Relaxed structures: bilayer CoSb2O3Br2

The layers stand free in vacuum.

One layer alone (4 Br, 2 Co, 6 O and 4 Sb atoms), relaxed in r2SCAN+rVV10:
16
Lattice="5.2107 -0.0468 0 -4.2543 7.991 0 0 0 29.16" pbc="T T F"
Br -2.497 5.163 15.565
Br 2.756 1.266 16.246
Sb 0.722 3.652 16.893
Sb 1.01 7.199 16.961
O 0.062 5.489 17.437
O 2.105 3.697 18.379
Co -1.68 5.174 18.397
O -2.819 6.799 18.373
Co 3.36 1.705 18.624
O -0.422 3.179 18.64
O 4.497 0.08 18.653
O 1.62 1.389 19.588
Sb 0.959 3.226 20.129
Sb -3.585 7.671 20.064
Br -1.076 5.611 20.775
Br 4.18 1.721 21.461
